Relaxed structures from a DFT study of the 30° Shockley partial in Ge (Fd-3m)

They can include metastable forms and reference structures, such as a clean host or a free molecule. Learned potentials proposed many of the starting structures, and made any amorphous part.

A clean dipole's atoms and cell (Ge288), relaxed in r2SCAN:
288
Lattice="21.4749 -19.7064 0.976 20.3655 19.7064 -0.8394 0 0 8.0304" pbc="T T T"
Ge 12.515 9.421 -0.338
Ge 28.772 10.253 -0.281
Ge 17.226 6.144 -0.163
Ge 26.495 6.961 -0.191
Ge 26.473 9.411 -0.199
Ge 14.855 10.234 -0.215
Ge 14.881 12.704 -0.191
Ge 21.944 2.859 -0.054
Ge 17.28 3.686 -0.094
Ge 24.246 3.685 -0.082
Ge 24.189 6.139 -0.137
Ge 19.548 6.957 -0.135
Ge 19.527 9.416 -0.149
Ge 21.847 10.233 -0.146
Ge 21.854 12.691 -0.115
Ge 17.221 13.515 -0.124
Ge 24.169 13.512 -0.143
Ge 24.205 15.969 -0.076
Ge 17.281 15.977 -0.045
Ge 19.621 16.807 -0.022
Ge 19.747 -0.418 0.086
Ge 15.2 0.404 0.072
Ge 22.045 0.403 0.063
Ge 12.936 -0.43 0.153
Ge 12.971 -2.901 0.286
Ge 26.891 -2.864 0.267
Ge 29.329 -6.949 0.425
Ge 10.748 -6.303 0.459
Ge 31.664 -6.091 0.526
Ge 10.742 -3.896 0.459
Ge 31.668 -3.594 0.465
Ge 8.411 -7.022 0.584
Ge 6.142 -2.896 0.702
Ge 34.039 -2.834 0.879
Ge 6.203 -0.411 0.878
Ge 3.947 0.427 0.977
Ge 41.294 -0.427 1.111
Ge 39.01 0.416 1.172
Ge 4.233 2.885 1.203
Ge 34.262 -0.385 1.348
Ge 6.602 3.686 1.282
Ge 6.648 6.154 1.368
Ge 34.563 3.768 1.495
Ge 34.585 6.207 1.538
Ge 8.997 6.939 1.579
Ge 11.347 10.268 1.64
Ge 32.258 3 1.717
Ge 13.713 6.135 1.747
Ge 29.958 7.011 1.67
Ge 29.944 9.45 1.694
Ge 9.6 -0.654 1.793
Ge 11.435 2.809 1.753
Ge 13.756 3.669 1.832
Ge 27.668 6.155 1.804
Ge 16.042 6.958 1.828
Ge 16.03 9.422 1.807
Ge 25.315 10.226 1.818
Ge 25.314 12.676 1.844
Ge 18.46 2.861 1.938
Ge 25.419 2.865 1.926
Ge 20.772 3.68 1.942
Ge 27.711 3.7 1.859
Ge 20.714 6.136 1.883
Ge 23.027 6.954 1.871
Ge 23.004 9.408 1.858
Ge 18.36 10.236 1.855
Ge 18.376 12.698 1.887
Ge 20.702 13.516 1.903
Ge 30.092 -0.393 2.017
Ge 25.553 0.409 2.017
Ge 20.753 15.975 1.978
Ge 23.076 16.805 1.957
Ge 16.288 -0.421 2.134
Ge 23.254 -0.418 2.06
Ge 11.749 0.382 2.133
Ge 18.588 0.407 2.091
Ge 18.765 -16.817 2.192
Ge 21.087 -15.987 2.172
Ge 21.138 -13.528 2.247
Ge 21.069 -3.691 2.209
Ge 16.422 -2.876 2.225
Ge 23.382 -2.873 2.213
Ge 16.526 -12.687 2.305
Ge 23.465 -12.709 2.263
Ge 16.526 -10.237 2.331
Ge 23.481 -10.247 2.295
Ge 18.837 -9.42 2.292
Ge 25.811 -9.434 2.343
Ge 18.814 -6.965 2.279
Ge 25.799 -6.969 2.323
Ge 14.174 -6.166 2.346
Ge 21.127 -6.147 2.268
Ge 14.13 -3.712 2.291
Ge 28.085 -3.681 2.319
Ge 28.128 -6.147 2.404
Ge 9.582 -3.011 2.433
Ge 30.406 -2.821 2.397
Ge 32.241 0.643 2.357
Ge 30.493 -10.28 2.51
Ge 11.897 -9.46 2.456
Ge 11.883 -7.022 2.479
Ge 32.843 -6.951 2.571
Ge 7.256 -6.218 2.611
Ge 7.277 -3.779 2.655
Ge 35.192 -6.165 2.782
Ge 7.578 0.374 2.802
Ge 35.238 -3.698 2.868
Ge 37.608 -2.897 2.947
Ge 2.83 -0.428 2.978
Ge 0.546 0.415 3.039
Ge 37.894 -0.438 3.173
Ge 35.638 0.399 3.272
Ge 7.801 2.822 3.271
Ge 35.699 2.885 3.448
Ge 10.177 6.079 3.624
Ge 33.43 7.012 3.566
Ge 10.173 3.582 3.686
Ge 31.099 3.886 3.691
Ge 31.093 6.292 3.691
Ge 12.512 6.937 3.726
Ge 12.516 9.422 3.679
Ge 28.789 10.236 3.733
Ge 26.506 6.967 3.821
Ge 26.479 9.418 3.815
Ge 14.853 10.24 3.802
Ge 14.874 12.712 3.83
Ge 14.951 2.853 3.884
Ge 28.87 2.89 3.864
Ge 17.273 3.678 3.923
Ge 24.254 3.683 3.931
Ge 17.219 6.138 3.854
Ge 24.201 6.138 3.876
Ge 19.542 6.955 3.881
Ge 19.526 9.414 3.865
Ge 21.846 10.234 3.869
Ge 21.86 12.693 3.898
Ge 17.214 13.517 3.898
Ge 24.179 13.513 3.869
Ge 24.226 15.972 3.934
Ge 28.905 0.419 3.998
Ge 21.952 2.861 3.959
Ge 17.267 15.979 3.981
Ge 19.605 16.807 4.001
Ge 19.796 -0.415 4.088
Ge 26.641 -0.415 4.078
Ge 15.075 0.401 4.121
Ge 22.095 0.406 4.065
Ge 22.219 -16.818 4.171
Ge 17.635 -15.98 4.225
Ge 24.559 -15.988 4.195
Ge 17.596 -3.696 4.232
Ge 24.561 -3.697 4.245
Ge 19.898 -2.87 4.204
Ge 12.767 -0.456 4.232
Ge 17.672 -13.523 4.293
Ge 24.62 -13.527 4.274
Ge 19.987 -12.703 4.265
Ge 26.96 -12.716 4.341
Ge 19.994 -10.244 4.296
Ge 15.368 -9.422 4.349
Ge 22.314 -9.427 4.299
Ge 15.346 -6.972 4.341
Ge 22.293 -6.969 4.285
Ge 24.615 -6.155 4.313
Ge 17.652 -6.15 4.287
Ge 12.972 -2.904 4.308
Ge 26.875 -2.864 4.285
Ge 13.069 -10.264 4.431
Ge 26.986 -10.246 4.366
Ge 29.335 -6.949 4.439
Ge 29.326 -9.433 4.488
Ge 10.701 -6.174 4.484
Ge 31.673 -6.095 4.537
Ge 10.684 -3.711 4.491
Ge 31.687 -3.601 4.473
Ge 8.407 -7.023 4.6
Ge 6.185 -2.926 4.708
Ge 6.4 -0.459 4.823
Ge 34.076 -2.856 4.876
Ge 4.098 0.406 4.941
Ge 32.312 0.637 4.923
Ge 41.227 -0.427 5.172
Ge 38.941 0.414 5.246
Ge 4.255 2.876 5.206
Ge 34.449 -0.423 5.254
Ge 6.616 3.677 5.277
Ge 6.658 6.148 5.372
Ge 34.586 3.777 5.477
Ge 34.593 6.213 5.548
Ge 32.292 2.989 5.598
Ge 9.003 6.938 5.59
Ge 29.954 7.017 5.738
Ge 29.944 9.453 5.737
Ge 11.346 10.27 5.656
Ge 11.404 2.791 5.783
Ge 13.702 6.123 5.767
Ge 27.662 6.157 5.827
Ge 16.034 6.949 5.844
Ge 16.028 9.415 5.82
Ge 25.313 10.223 5.834
Ge 30.267 -0.367 5.925
Ge 18.465 2.862 5.95
Ge 25.414 2.866 5.95
Ge 13.738 3.651 5.852
Ge 27.705 3.704 5.868
Ge 20.717 6.137 5.895
Ge 23.029 6.953 5.882
Ge 23.002 9.407 5.872
Ge 18.359 10.23 5.869
Ge 18.38 12.692 5.898
Ge 25.308 12.672 5.866
Ge 20.707 13.515 5.914
Ge 20.775 3.681 5.954
Ge 20.761 15.974 5.985
Ge 23.087 16.807 5.963
Ge 16.326 -0.422 6.099
Ge 23.226 -0.419 6.108
Ge 18.616 0.408 6.073
Ge 25.515 0.411 6.082
Ge 18.753 -16.818 6.217
Ge 21.079 -15.985 6.195
Ge 21.066 -3.692 6.226
Ge 16.427 -2.878 6.231
Ge 23.377 -2.874 6.231
Ge 21.134 -13.526 6.266
Ge 16.532 -12.683 6.314
Ge 23.46 -12.703 6.282
Ge 16.527 -10.234 6.346
Ge 23.482 -10.242 6.311
Ge 18.839 -9.418 6.309
Ge 18.812 -6.965 6.299
Ge 25.807 -6.961 6.337
Ge 21.125 -6.148 6.286
Ge 14.136 -3.715 6.312
Ge 28.103 -3.663 6.329
Ge 11.575 0.356 6.256
Ge 11.897 -9.464 6.443
Ge 25.813 -9.427 6.361
Ge 11.887 -7.027 6.442
Ge 14.179 -6.168 6.354
Ge 28.139 -6.135 6.414
Ge 30.437 -2.803 6.398
Ge 30.494 -10.282 6.524
Ge 32.838 -6.949 6.591
Ge 7.248 -6.224 6.632
Ge 9.549 -3 6.582
Ge 7.254 -3.788 6.704
Ge 35.183 -6.16 6.808
Ge 35.224 -3.689 6.904
Ge 2.899 -0.425 6.934
Ge 7.392 0.412 6.926
Ge 37.585 -2.887 6.974
Ge 0.613 0.416 7.008
Ge 37.742 -0.418 7.239
Ge 9.529 -0.648 7.257
Ge 7.765 2.845 7.305
Ge 35.441 0.448 7.356
Ge 35.655 2.915 7.473
Ge 10.167 6.084 7.643
Ge 33.434 7.012 7.58
Ge 10.154 3.589 7.707
Ge 31.157 3.7 7.689
Ge 31.14 6.163 7.696
Ge 12.506 6.937 7.742
Ge 29.074 0.445 7.949
Ge 14.966 2.852 7.896
Ge 28.869 2.893 7.872
Ge 26.766 -0.412 8.06
Ge 22.235 -16.818 8.179
Ge 17.615 -15.983 8.246
Ge 24.573 -15.99 8.199
Ge 17.587 -3.694 8.249
Ge 19.89 -2.872 8.221
Ge 17.661 -13.524 8.31
Ge 24.626 -13.529 8.282
Ge 19.98 -12.704 8.282
Ge 19.995 -10.245 8.312
Ge 22.315 -9.426 8.316
Ge 22.299 -6.966 8.299
Ge 17.641 -6.149 8.305
Ge 24.622 -6.15 8.327
Ge 24.568 -3.689 8.258
Ge 26.967 -12.724 8.35
Ge 26.988 -10.252 8.379
Ge 13.052 -10.247 8.447
Ge 15.362 -9.428 8.365
Ge 15.335 -6.978 8.359
Ge 29.325 -9.434 8.502

A clean dipole's atoms and cell (Ge288), relaxed in r2SCAN:
288
Lattice="21.5705 -19.7094 1.1484 20.2633 19.7094 -1.011 0 0 8.0304" pbc="T T T"
Ge 15.712 6.116 -0.269
Ge 24.975 9.431 -0.257
Ge 13.347 10.225 -0.339
Ge 27.273 10.279 -0.324
Ge 13.372 12.697 -0.321
Ge 27.273 12.718 -0.298
Ge 22.694 6.149 -0.196
Ge 18.037 6.945 -0.218
Ge 24.999 6.978 -0.239
Ge 18.02 9.406 -0.245
Ge 20.342 10.234 -0.227
Ge 20.354 12.695 -0.207
Ge 15.71 13.508 -0.241
Ge 22.672 13.527 -0.218
Ge 22.714 15.985 -0.162
Ge 22.76 3.694 -0.122
Ge 18.101 16.802 -0.14
Ge 18.309 -0.43 0.139
Ge 13.776 0.379 0.136
Ge 20.599 0.406 0.082
Ge 16.189 -3.72 0.323
Ge 18.48 -2.884 0.26
Ge 25.461 -2.85 0.281
Ge 16.245 -6.175 0.392
Ge 13.955 -7.03 0.517
Ge 30.248 -6.084 0.547
Ge 30.244 -3.588 0.481
Ge 11.636 -3.007 0.456
Ge 9.325 -6.21 0.632
Ge 9.333 -3.772 0.671
Ge 4.767 -2.89 0.814
Ge 9.595 0.378 0.793
Ge 32.615 -2.838 0.905
Ge 37.333 -3.74 0.974
Ge 4.863 -0.416 0.961
Ge 2.578 0.423 1.011
Ge 39.838 -0.433 1.136
Ge 37.554 0.407 1.187
Ge 9.803 2.828 1.243
Ge 5.083 3.73 1.174
Ge 37.65 2.881 1.334
Ge 7.476 7.001 1.321
Ge 32.823 -0.388 1.356
Ge 33.085 3.764 1.478
Ge 33.093 6.202 1.518
Ge 12.171 6.073 1.601
Ge 28.464 7.023 1.634
Ge 30.782 2.999 1.694
Ge 12.175 3.577 1.668
Ge 14.511 6.911 1.715
Ge 14.512 9.389 1.688
Ge 28.442 9.464 1.653
Ge 26.141 13.539 1.733
Ge 26.231 3.712 1.827
Ge 19.212 6.131 1.806
Ge 26.174 6.167 1.759
Ge 21.527 6.961 1.808
Ge 21.506 9.42 1.782
Ge 16.844 10.217 1.754
Ge 23.82 10.25 1.758
Ge 16.864 12.684 1.775
Ge 23.828 12.708 1.777
Ge 19.192 13.512 1.804
Ge 16.959 2.841 1.868
Ge 23.939 2.875 1.89
Ge 19.275 3.673 1.888
Ge 19.242 15.973 1.863
Ge 21.566 16.814 1.858
Ge 28.643 -0.388 2.013
Ge 24.111 0.422 2.011
Ge 21.822 -0.415 2.069
Ge 17.102 0.392 2.126
Ge 21.962 -2.868 2.249
Ge 14.797 -0.463 2.239
Ge 24.315 -16.812 2.288
Ge 19.702 -15.993 2.31
Ge 19.726 -6.157 2.346
Ge 19.66 -3.702 2.273
Ge 26.657 -3.664 2.333
Ge 15.029 -2.908 2.336
Ge 30.793 0.646 2.349
Ge 19.745 -13.535 2.367
Ge 26.707 -13.518 2.389
Ge 15.145 -12.725 2.447
Ge 22.063 -12.704 2.356
Ge 22.076 -10.243 2.376
Ge 17.444 -9.439 2.407
Ge 24.398 -9.416 2.394
Ge 17.42 -6.985 2.39
Ge 24.383 -6.955 2.368
Ge 26.707 -6.126 2.418
Ge 28.977 -2.812 2.41
Ge 15.145 -10.287 2.474
Ge 29.072 -10.236 2.487
Ge 12.772 -6.174 2.517
Ge 12.742 -3.712 2.515
Ge 10.496 -9.451 2.592
Ge 31.41 -9.433 2.634
Ge 10.475 -7.009 2.624
Ge 31.429 -6.946 2.594
Ge 8.24 -2.923 2.726
Ge 33.778 -6.171 2.82
Ge 5.914 -3.716 2.796
Ge 8.425 -0.453 2.82
Ge 33.815 -3.703 2.899
Ge 6.119 0.415 2.926
Ge 36.184 -2.907 2.987
Ge 1.405 -0.419 2.996
Ge 36.449 -0.447 3.194
Ge 40.946 0.411 3.183
Ge 6.256 2.887 3.166
Ge 8.617 3.685 3.246
Ge 34.19 0.393 3.283
Ge 8.65 6.156 3.333
Ge 34.222 2.879 3.432
Ge 36.523 3.711 3.369
Ge 31.932 7.023 3.541
Ge 11.011 9.423 3.528
Ge 10.996 6.936 3.564
Ge 29.62 3.891 3.664
Ge 29.598 6.299 3.656
Ge 13.346 10.231 3.677
Ge 27.285 10.245 3.692
Ge 13.367 12.706 3.699
Ge 27.273 12.692 3.723
Ge 13.41 2.782 3.768
Ge 27.392 2.9 3.836
Ge 15.744 3.634 3.837
Ge 15.7 6.102 3.751
Ge 22.704 6.145 3.817
Ge 18.027 6.937 3.798
Ge 25.009 6.976 3.773
Ge 18.016 9.4 3.768
Ge 24.977 9.427 3.758
Ge 20.338 10.233 3.787
Ge 20.354 12.694 3.805
Ge 15.706 13.512 3.782
Ge 22.673 13.528 3.793
Ge 22.719 15.987 3.846
Ge 20.466 2.859 3.913
Ge 22.768 3.689 3.89
Ge 18.095 16.802 3.883
Ge 27.454 0.429 3.991
Ge 18.363 -0.429 4.103
Ge 25.192 -0.403 4.078
Ge 20.65 0.408 4.062
Ge 20.836 -16.822 4.307
Ge 23.164 -15.982 4.303
Ge 16.197 -3.72 4.344
Ge 23.139 -3.689 4.282
Ge 18.488 -2.883 4.267
Ge 25.448 -2.848 4.301
Ge 13.599 0.349 4.26
Ge 16.287 -13.545 4.438
Ge 23.218 -13.52 4.361
Ge 18.596 -12.715 4.387
Ge 25.547 -12.69 4.391
Ge 18.599 -10.258 4.409
Ge 25.573 -10.223 4.411
Ge 20.912 -9.43 4.385
Ge 20.887 -6.972 4.362
Ge 27.914 -6.923 4.448
Ge 16.253 -6.173 4.398
Ge 23.202 -6.145 4.362
Ge 13.98 -9.466 4.479
Ge 27.907 -9.399 4.477
Ge 13.962 -7.029 4.477
Ge 30.26 -3.595 4.49
Ge 11.662 -10.251 4.58
Ge 30.256 -6.089 4.558
Ge 11.605 -3.005 4.606
Ge 9.318 -6.221 4.661
Ge 9.311 -3.784 4.724
Ge 4.772 -2.882 4.821
Ge 32.648 -2.859 4.902
Ge 4.908 -0.407 4.919
Ge 9.422 0.413 4.917
Ge 30.861 0.642 4.914
Ge 37.325 -3.735 5.001
Ge 2.611 0.424 4.982
Ge 39.804 -0.433 5.196
Ge 5.092 3.725 5.177
Ge 11.558 -0.65 5.266
Ge 32.996 -0.422 5.263
Ge 37.508 0.398 5.259
Ge 9.771 2.85 5.277
Ge 7.481 6.993 5.331
Ge 37.645 2.873 5.358
Ge 33.107 3.777 5.456
Ge 33.1 6.214 5.519
Ge 30.813 2.997 5.574
Ge 12.163 6.078 5.62
Ge 12.159 3.585 5.689
Ge 14.506 6.912 5.731
Ge 28.457 7.022 5.704
Ge 14.512 9.388 5.701
Ge 28.439 9.459 5.701
Ge 26.13 13.537 5.741
Ge 26.223 3.712 5.837
Ge 19.218 6.136 5.818
Ge 26.166 6.166 5.783
Ge 21.532 6.964 5.818
Ge 21.506 9.421 5.795
Ge 16.846 10.213 5.768
Ge 23.819 10.25 5.771
Ge 16.87 12.68 5.787
Ge 23.821 12.707 5.792
Ge 19.199 13.511 5.818
Ge 28.82 -0.358 5.92
Ge 16.973 2.839 5.88
Ge 23.932 2.874 5.914
Ge 19.281 3.68 5.899
Ge 19.252 15.972 5.875
Ge 21.58 16.813 5.871
Ge 21.77 -0.416 6.119
Ge 17.228 0.394 6.103
Ge 24.058 0.421 6.078
Ge 14.965 -0.438 6.189
Ge 24.321 -16.812 6.295
Ge 19.697 -15.995 6.332
Ge 19.652 -3.698 6.29
Ge 26.676 -3.644 6.343
Ge 15.027 -2.908 6.345
Ge 21.954 -2.868 6.267
Ge 19.743 -13.536 6.386
Ge 26.711 -13.522 6.396
Ge 22.063 -12.703 6.374
Ge 22.08 -10.242 6.392
Ge 17.441 -9.435 6.423
Ge 24.402 -9.41 6.411
Ge 17.411 -6.983 6.408
Ge 24.393 -6.947 6.382
Ge 19.716 -6.153 6.364
Ge 26.72 -6.113 6.429
Ge 29.009 -2.791 6.412
Ge 15.144 -12.699 6.457
Ge 15.133 -10.252 6.488
Ge 29.073 -10.242 6.501
Ge 12.821 -6.306 6.525
Ge 12.798 -3.899 6.517
Ge 10.493 -9.466 6.612
Ge 10.486 -7.03 6.64
Ge 31.423 -6.947 6.614
Ge 31.409 -9.434 6.65
Ge 8.195 -2.888 6.748
Ge 33.768 -6.166 6.845
Ge 5.894 -3.719 6.81
Ge 33.8 -3.695 6.932
Ge 8.227 -0.402 6.897
Ge 36.161 -2.896 7.013
Ge 1.47 -0.42 6.995
Ge 5.968 0.437 6.985
Ge 41.011 0.41 7.182
Ge 6.233 2.897 7.191
Ge 36.297 -0.425 7.252
Ge 8.602 3.693 7.279
Ge 33.992 0.445 7.359
Ge 36.503 3.708 7.383
Ge 8.64 6.16 7.358
Ge 34.177 2.914 7.454
Ge 11.009 9.421 7.544
Ge 10.99 6.935 7.584
Ge 31.943 7.002 7.556
Ge 29.677 3.705 7.666
Ge 29.647 6.167 7.664
Ge 11.626 -0.654 7.831
Ge 13.443 2.802 7.769
Ge 27.39 2.9 7.845
Ge 15.763 3.654 7.847
Ge 27.623 0.454 7.941
Ge 20.458 2.859 7.931
Ge 25.318 -0.401 8.054
Ge 20.85 -16.823 8.32
Ge 23.174 -15.983 8.315
Ge 23.145 -3.682 8.293
Ge 16.276 -13.547 8.447
Ge 23.224 -13.522 8.375
Ge 18.589 -12.716 8.402
Ge 25.553 -12.695 8.404
Ge 18.598 -10.258 8.422
Ge 25.574 -10.227 8.425
Ge 20.912 -9.428 8.398
Ge 20.892 -6.97 8.372
Ge 23.208 -6.141 8.374
Ge 13.976 -9.471 8.527
Ge 27.907 -9.4 8.49
Ge 27.909 -6.922 8.464
Ge 11.658 -10.265 8.6

A clean dipole's atoms and cell (Ge284), relaxed in r2SCAN:
284
Lattice="21.2092 -19.5286 1.0885 20.3703 19.5286 -1.2022 0 0 8.0304" pbc="T T T"
Ge 27.288 10.04 -0.535
Ge 13.344 10.229 -0.475
Ge 27.276 12.5 -0.496
Ge 13.353 12.726 -0.47
Ge 22.668 6.065 -0.354
Ge 18.001 6.888 -0.362
Ge 24.986 6.855 -0.413
Ge 17.997 9.341 -0.398
Ge 24.958 9.293 -0.44
Ge 20.325 10.131 -0.392
Ge 20.344 12.581 -0.379
Ge 15.711 13.448 -0.396
Ge 22.669 13.368 -0.401
Ge 22.723 3.623 -0.266
Ge 22.721 15.813 -0.346
Ge 18.116 16.682 -0.313
Ge 20.49 0.4 -0.069
Ge 25.165 -0.434 -0.015
Ge 27.499 0.348 -0.009
Ge 18.262 -2.824 0.143
Ge 15.945 -3.617 0.223
Ge 25.261 -2.864 0.18
Ge 29.933 -3.527 0.347
Ge 29.97 -6.013 0.409
Ge 13.676 -6.733 0.47
Ge 9.194 -6.165 0.626
Ge 11.281 -2.334 0.617
Ge 9.212 -3.736 0.7
Ge 32.195 -2.507 0.678
Ge 36.971 -3.628 0.75
Ge 4.676 -2.934 0.82
Ge 4.934 -0.483 0.943
Ge 39.524 -0.387 0.902
Ge 9.795 -0.089 0.874
Ge 32.366 0.08 1.02
Ge 2.636 0.38 0.992
Ge 37.226 0.475 0.951
Ge 37.484 2.926 1.074
Ge 5.189 3.621 1.144
Ge 9.965 2.499 1.216
Ge 32.948 3.728 1.194
Ge 30.878 2.323 1.278
Ge 32.966 6.157 1.268
Ge 7.598 6.795 1.276
Ge 28.483 6.726 1.425
Ge 12.227 3.519 1.547
Ge 12.19 6.005 1.485
Ge 28.444 9.209 1.453
Ge 14.5 9.379 1.547
Ge 26.122 13.301 1.531
Ge 26.142 6.042 1.588
Ge 14.497 6.899 1.58
Ge 21.502 6.873 1.649
Ge 21.481 9.316 1.615
Ge 23.801 10.1 1.576
Ge 16.837 10.158 1.603
Ge 23.803 12.538 1.595
Ge 16.861 12.616 1.614
Ge 19.196 13.402 1.633
Ge 16.899 2.856 1.714
Ge 19.227 3.646 1.745
Ge 26.215 3.61 1.671
Ge 19.177 6.089 1.658
Ge 19.258 15.852 1.686
Ge 21.596 16.645 1.675
Ge 23.898 2.816 1.751
Ge 14.661 -0.356 1.904
Ge 16.995 0.426 1.909
Ge 21.67 -0.408 1.962
Ge 28.822 -0.224 2.031
Ge 23.994 0.382 1.966
Ge 21.76 -2.845 2.138
Ge 24.044 -16.689 2.208
Ge 19.439 -15.821 2.24
Ge 19.493 -6.073 2.249
Ge 19.437 -3.631 2.161
Ge 26.466 -3.63 2.218
Ge 14.806 -2.767 2.233
Ge 26.449 -13.456 2.29
Ge 19.49 -13.376 2.296
Ge 21.816 -12.588 2.274
Ge 21.835 -10.139 2.286
Ge 17.202 -9.301 2.334
Ge 24.163 -9.349 2.292
Ge 17.174 -6.862 2.308
Ge 24.159 -6.895 2.256
Ge 26.489 -6.093 2.301
Ge 28.765 -2.688 2.303
Ge 14.884 -12.507 2.39
Ge 28.817 -10.237 2.369
Ge 14.872 -10.047 2.429
Ge 31.122 -6.853 2.446
Ge 31.114 -9.342 2.483
Ge 12.52 -5.858 2.506
Ge 10.328 -9.376 2.562
Ge 10.327 -6.937 2.613
Ge 33.407 -5.921 2.616
Ge 12.425 -3.316 2.565
Ge 33.403 -3.395 2.685
Ge 8.06 -2.992 2.732
Ge 5.769 -3.789 2.808
Ge 35.821 -2.785 2.762
Ge 8.408 -0.579 2.87
Ge 36.031 -0.339 2.947
Ge 40.72 0.42 2.919
Ge 1.44 -0.427 2.99
Ge 6.129 0.331 2.962
Ge 33.752 0.571 3.039
Ge 6.339 2.777 3.147
Ge 36.391 3.782 3.102
Ge 34.1 2.984 3.177
Ge 8.757 3.387 3.225
Ge 29.735 3.309 3.344
Ge 8.753 5.913 3.293
Ge 31.833 6.929 3.296
Ge 29.64 5.85 3.403
Ge 11.047 9.334 3.426
Ge 11.038 6.846 3.463
Ge 27.288 10.04 3.48
Ge 13.344 10.229 3.54
Ge 27.276 12.5 3.519
Ge 13.353 12.726 3.545
Ge 13.396 2.681 3.606
Ge 15.671 6.085 3.608
Ge 24.986 6.855 3.602
Ge 17.997 9.341 3.617
Ge 24.958 9.293 3.575
Ge 20.325 10.131 3.624
Ge 20.344 12.581 3.636
Ge 15.711 13.448 3.619
Ge 22.669 13.368 3.614
Ge 27.354 2.76 3.677
Ge 15.695 3.622 3.691
Ge 22.723 3.623 3.749
Ge 22.667 6.065 3.661
Ge 18.001 6.888 3.653
Ge 22.721 15.813 3.669
Ge 18.116 16.682 3.702
Ge 20.401 2.837 3.772
Ge 18.166 -0.39 3.943
Ge 13.338 0.216 3.878
Ge 20.49 0.4 3.947
Ge 25.165 -0.434 4
Ge 27.499 0.348 4.005
Ge 20.564 -16.652 4.235
Ge 22.902 -15.859 4.224
Ge 22.934 -3.654 4.164
Ge 15.945 -3.617 4.238
Ge 25.261 -2.864 4.195
Ge 18.262 -2.824 4.158
Ge 22.964 -13.41 4.277
Ge 25.299 -12.624 4.296
Ge 18.357 -12.546 4.315
Ge 25.323 -10.166 4.307
Ge 18.359 -10.107 4.334
Ge 20.679 -9.324 4.294
Ge 20.658 -6.881 4.26
Ge 27.663 -6.907 4.33
Ge 22.983 -6.097 4.251
Ge 16.018 -6.05 4.321
Ge 16.038 -13.309 4.378
Ge 27.661 -9.387 4.362
Ge 29.97 -6.013 4.424
Ge 29.933 -3.527 4.362
Ge 11.462 -10.161 4.55
Ge 13.716 -9.217 4.457
Ge 13.677 -6.734 4.485
Ge 9.194 -6.165 4.641
Ge 11.282 -2.331 4.632
Ge 9.212 -3.736 4.715
Ge 32.195 -2.507 4.693
Ge 36.971 -3.628 4.766
Ge 4.676 -2.934 4.835
Ge 39.524 -0.388 4.918
Ge 9.794 -0.089 4.889
Ge 4.934 -0.483 4.958
Ge 32.366 0.08 5.036
Ge 2.636 0.38 5.007
Ge 37.226 0.475 4.966
Ge 37.484 2.926 5.089
Ge 9.965 2.499 5.232
Ge 5.189 3.621 5.159
Ge 32.948 3.728 5.209
Ge 30.878 2.325 5.292
Ge 32.966 6.157 5.283
Ge 7.598 6.795 5.291
Ge 28.484 6.726 5.44
Ge 12.19 6.005 5.5
Ge 28.444 9.209 5.468
Ge 26.122 13.301 5.546
Ge 12.227 3.519 5.562
Ge 26.142 6.042 5.603
Ge 14.497 6.899 5.595
Ge 21.481 9.316 5.631
Ge 14.5 9.379 5.562
Ge 23.801 10.1 5.591
Ge 16.837 10.158 5.618
Ge 23.803 12.538 5.61
Ge 16.861 12.616 5.629
Ge 19.196 13.402 5.648
Ge 16.899 2.856 5.729
Ge 26.215 3.61 5.686
Ge 19.177 6.089 5.673
Ge 21.502 6.873 5.664
Ge 19.258 15.852 5.701
Ge 21.596 16.645 5.69
Ge 23.898 2.816 5.767
Ge 19.227 3.646 5.76
Ge 14.661 -0.356 5.918
Ge 16.995 0.426 5.924
Ge 21.671 -0.408 5.978
Ge 28.819 -0.224 6.046
Ge 23.994 0.382 5.981
Ge 24.044 -16.69 6.223
Ge 19.437 -3.631 6.176
Ge 26.465 -3.63 6.233
Ge 14.806 -2.767 6.248
Ge 21.76 -2.845 6.153
Ge 19.439 -15.821 6.255
Ge 26.449 -13.456 6.305
Ge 19.49 -13.376 6.311
Ge 21.816 -12.588 6.289
Ge 21.835 -10.139 6.301
Ge 17.202 -9.301 6.35
Ge 24.163 -9.349 6.307
Ge 17.174 -6.862 6.323
Ge 24.159 -6.895 6.272
Ge 19.493 -6.073 6.264
Ge 26.489 -6.093 6.316
Ge 28.765 -2.689 6.318
Ge 14.884 -12.507 6.405
Ge 28.817 -10.237 6.385
Ge 14.872 -10.047 6.444
Ge 31.114 -9.342 6.499
Ge 31.122 -6.853 6.461
Ge 12.52 -5.858 6.521
Ge 10.328 -9.376 6.577
Ge 10.327 -6.937 6.628
Ge 33.407 -5.921 6.631
Ge 12.425 -3.316 6.58
Ge 33.403 -3.395 6.7
Ge 8.06 -2.992 6.747
Ge 5.769 -3.789 6.823
Ge 35.821 -2.785 6.777
Ge 8.408 -0.579 6.885
Ge 40.72 0.42 6.935
Ge 1.44 -0.427 7.005
Ge 36.031 -0.339 6.962
Ge 6.129 0.331 6.977
Ge 33.753 0.571 7.055
Ge 36.391 3.782 7.117
Ge 6.339 2.777 7.163
Ge 34.1 2.984 7.192
Ge 8.757 3.387 7.24
Ge 8.753 5.913 7.309
Ge 31.833 6.929 7.312
Ge 29.735 3.309 7.36
Ge 29.64 5.851 7.419
Ge 11.047 9.334 7.441
Ge 11.038 6.845 7.478
Ge 13.395 2.681 7.621
Ge 15.671 6.085 7.624
Ge 27.354 2.759 7.692
Ge 15.695 3.622 7.706
Ge 20.401 2.838 7.787
Ge 13.341 0.217 7.893
Ge 18.166 -0.39 7.959
Ge 20.564 -16.652 8.25
Ge 22.902 -15.859 8.239
Ge 22.934 -3.654 8.179
Ge 22.964 -13.41 8.292
Ge 25.299 -12.624 8.311
Ge 18.357 -12.546 8.33
Ge 25.323 -10.166 8.322
Ge 18.359 -10.107 8.349
Ge 20.679 -9.324 8.309
Ge 20.658 -6.881 8.275
Ge 27.663 -6.907 8.345
Ge 22.983 -6.097 8.267
Ge 16.018 -6.049 8.336
Ge 16.038 -13.309 8.393
Ge 27.661 -9.387 8.377
Ge 13.716 -9.217 8.472
Ge 11.462 -10.161 8.565

The stacking fault alone (Ge12), relaxed in r2SCAN:
{"group": "R-3m", "cell": {"a": 4.015, "c": 59.129}, "sites": [["Ge", "6c", 0, 0, 0.1182], ["Ge", "6c", 0, 0, 0.1597], ["Ge", "6c", 0, 0, 0.2845], ["Ge", "6c", 0, 0, 0.3263], ["Ge", "6c", 0, 0, 0.3961], ["Ge", "6c", 0, 0, 0.4376]]}
